Relaxed point defects in Mg3ZnS4 (I-42m)

Each is one defect in a periodic cell, named by the atoms that it adds and removes. Nearby atoms may have rearranged, and its site needn't be the most stable one. Unless it was free, the lattice is the bulk crystal's, which may come from another functional.

One Zn vacancy (Mg48S64Zn15, charge -2), relaxed in r2SCAN:
127
Lattice="0 -11.1957 -11.1759 -11.1957 0 -11.1759 11.1957 0 -11.1759" pbc="T T T"
Mg -0.001 -11.194 -33.489
Mg 2.762 -11.143 -30.69
Mg 0.054 -8.437 -30.687
S 1.392 -9.807 -29.33
Mg 2.754 -8.447 -27.982
Mg -2.744 -8.447 -27.892
Zn 0.004 -5.624 -27.933
S 4.246 -9.833 -26.564
S 1.365 -6.954 -26.567
S -1.382 -9.81 -26.542
Mg -2.754 -11.145 -25.184
Mg -0.048 -8.437 -25.184
Mg 5.59 -8.402 -25.153
Mg 2.793 -5.609 -25.152
Mg -8.391 -11.191 -25.136
Mg -5.577 -8.395 -25.144
Mg -2.797 -5.615 -25.145
Mg -0.002 -2.803 -25.137
S -4.166 -9.756 -23.697
S 1.455 -9.744 -23.718
S 7.039 -9.748 -23.715
S -1.437 -7.026 -23.697
S 4.161 -7.036 -23.709
S 1.449 -4.158 -23.715
Mg -5.596 -11.194 -22.352
Mg 0.005 -11.194 -22.393
Zn -2.801 -8.392 -22.357
Zn 2.789 -8.405 -22.356
Mg -0.001 -5.596 -22.351
Mg 5.6 -11.194 -22.348
Zn -8.393 -8.393 -22.342
Zn 8.41 -8.409 -22.333
Zn -2.803 -2.8 -22.341
Zn 2.786 -2.785 -22.335
S -7.024 -9.757 -21.005
S -1.433 -9.759 -20.99
S 4.162 -9.746 -20.981
S 9.751 -9.748 -20.978
S -4.161 -7.032 -20.981
S 1.446 -7.033 -20.983
S 7.04 -7.036 -20.984
S -1.439 -4.168 -21.004
S 4.159 -4.158 -20.989
S 1.446 -1.445 -20.979
Mg -2.801 -11.189 -19.563
Mg -5.616 -8.395 -19.556
Mg -0.004 -8.389 -19.562
Mg -8.393 -5.616 -19.553
Mg -2.8 -5.577 -19.555
Mg -5.58 -2.798 -19.555
Mg 5.612 -8.403 -19.54
Mg 2.792 -5.584 -19.544
Mg 8.41 -5.609 -19.543
Mg -0.054 -2.757 -19.512
Mg 5.588 -2.791 -19.545
Mg -2.761 -0.049 -19.511
S -1.392 -1.388 -18.155
S -4.24 -9.836 -18.127
S 1.36 -9.834 -18.126
S 6.953 -9.835 -18.126
S -6.948 -6.95 -18.115
S -1.358 -6.952 -18.126
S 4.242 -6.951 -18.127
S 9.841 -6.952 -18.128
S -4.247 -4.245 -18.116
S 1.36 -4.24 -18.132
S 6.957 -4.241 -18.129
S 4.245 -1.36 -18.133
Zn 0.001 -11.193 -16.76
Mg -2.805 -8.389 -16.769
Mg 2.806 -8.387 -16.758
Zn -5.598 -5.596 -16.77
Zn -0.001 -5.564 -16.759
Mg -8.388 -2.805 -16.766
Mg 8.392 -2.804 -16.759
Mg -2.753 -2.75 -16.806
Zn -5.571 0 -16.757
Zn 5.569 0 -16.76
Zn 5.602 -5.597 -16.746
Mg 2.749 -2.744 -16.72
S -1.359 -9.832 -15.397
S 4.239 -9.834 -15.395
S -4.239 -6.953 -15.395
S 1.359 -6.954 -15.397
S 6.956 -6.952 -15.405
S -6.954 -4.239 -15.39
S -1.362 -4.24 -15.388
S 4.246 -4.241 -15.411
S 9.839 -4.237 -15.397
S -4.241 -1.359 -15.389
S 1.386 -1.384 -15.368
S 6.96 -1.357 -15.397
Mg 0.003 -8.389 -13.961
Mg -2.791 -5.586 -13.976
Mg 2.799 -5.573 -13.971
Mg -5.584 -2.79 -13.976
Mg 0.051 -2.756 -14.012
Mg 5.578 -2.796 -13.97
Mg 2.76 -0.05 -14.012
Mg 8.394 -0.002 -13.961
S 1.435 -9.758 -12.536
S -1.447 -7.037 -12.536
S 4.159 -7.033 -12.547
S -4.157 -4.157 -12.532
S 1.436 -4.166 -12.52
S 7.035 -4.157 -12.546
S -1.446 -1.45 -12.541
S -7.037 -1.447 -12.539
S 4.171 -1.434 -12.519
S 9.76 -1.435 -12.535
Mg -5.594 -5.598 -11.171
Mg 0.003 -5.598 -11.173
Mg 5.598 -5.596 -11.178
Zn -2.785 -2.786 -11.18
Zn 2.802 -2.801 -11.184
S 1.441 -7.025 -9.826
S -1.441 -4.157 -9.806
S 4.161 -4.16 -9.805
S -4.158 -1.444 -9.807
S 1.438 -1.435 -9.812
S 7.027 -1.436 -9.826
Mg 0.007 -2.801 -8.384
Mg 2.806 -0.002 -8.385
S 1.362 -4.239 -6.949
S -1.358 -1.356 -6.95
S 4.24 -1.358 -6.95
S 1.361 -1.359 -4.221
